Relaxed structures: Cm ScAl3N4(010) [wurtzite (11-20)] on P63/mmc WSe2(0001)

1 cell of ScAl3N4(010) on 6 of WSe2(0001), with [001] along [1-100]; the film is strained by +2.2% and −2.1% in the plane and +0.1% along its normal. The learned potential PET-MAD placed the film on the substrate, for up to three pairs of terminations. DFT then relaxed up to 6 Å on each side of the interface, with the rest of the substrate held and the rest of the film rigid, and the same atoms of each slab alone.

The strained slab of Cm ScAl3N4(010) [wurtzite (11-20)] alone (36 Al, 48 N and 12 Sc atoms), relaxed in r2SCAN+rVV10:
96
Lattice="0 5.7146 0 -9.8979 0 0 0 0 32" pbc="T T F"
Sc -4.579 1.667 6.984
N -0.223 5.522 7.046
N -5.023 5.442 7.329
Al -9.311 1.358 7.434
N -7.508 1.511 7.353
N -2.653 1.595 7.36
Al -1.97 5.659 7.469
Al -6.789 5.575 7.598
Sc -9.546 4.402 8.647
N -5.096 2.699 8.673
N -0.097 2.39 8.81
Al -2.004 2.517 8.814
Al -6.954 2.579 8.802
Al -4.432 4.438 8.78
N -2.483 4.424 8.819
N -7.468 4.42 8.864
Sc -4.558 1.564 10.298
N -0.125 5.495 10.326
Al -9.383 1.528 10.41
N -7.418 1.535 10.419
N -2.482 1.576 10.43
N -4.996 5.242 10.425
Al -2.001 5.426 10.429
Al -6.895 5.332 10.468
N -0.035 2.38 12
Al -6.939 2.533 12.009
Al -1.939 2.473 12.005
N -5.065 2.627 11.963
Sc -9.505 4.412 11.964
N -7.426 4.402 12.026
Al -4.421 4.373 11.994
N -2.46 4.383 11.997
Al -9.383 1.511 13.594
N -7.424 1.515 13.594
Sc -4.527 1.552 13.594
N -2.446 1.557 13.594
N -4.964 5.239 13.594
Al -6.871 5.326 13.594
Al -2.005 5.388 13.594
N -0.142 5.491 13.594
N -0.015 2.382 15.197
Al -6.954 2.531 15.197
Al -1.923 2.469 15.196
N -5.091 2.633 15.197
Sc -9.476 4.409 15.197
N -7.395 4.414 15.196
Al -4.434 4.368 15.197
N -2.475 4.373 15.196
Al -9.383 1.511 16.8
N -7.424 1.515 16.799
Sc -4.527 1.552 16.8
N -2.446 1.557 16.799
N -4.964 5.239 16.8
Al -6.871 5.326 16.799
Al -2.005 5.388 16.799
N -0.142 5.491 16.8
N -0.015 2.382 18.403
Al -6.954 2.531 18.402
Al -1.923 2.469 18.402
N -5.091 2.633 18.402
Sc -9.476 4.409 18.402
N -7.395 4.414 18.402
Al -4.434 4.368 18.402
N -2.475 4.373 18.402
Al -9.383 1.511 20.005
N -7.424 1.515 20.005
Sc -4.527 1.552 20.005
N -2.446 1.557 20.005
N -4.964 5.239 20.005
Al -6.871 5.326 20.005
Al -2.005 5.388 20.005
N -0.142 5.491 20.005
N -0.029 2.391 21.589
Al -1.934 2.481 21.55
Al -6.948 2.551 21.566
N -7.415 4.426 21.573
Al -4.44 4.373 21.59
N -2.472 4.388 21.593
N -5.071 2.622 21.656
Sc -9.491 4.429 21.657
N -2.501 1.551 23.146
Al -9.377 1.572 23.227
N -7.422 1.558 23.188
N -5.037 5.231 23.197
Al -6.948 5.362 23.201
Al -1.994 5.422 23.198
Sc -4.586 1.538 23.338
N -0.13 5.533 23.313
Al -1.831 2.693 24.422
Al -6.905 2.794 24.535
Al -4.346 4.194 24.556
N -0.066 2.543 24.703
N -7.59 4.444 24.661
N -2.538 4.354 24.656
N -5.156 2.646 24.936
Sc -9.533 4.491 25.006
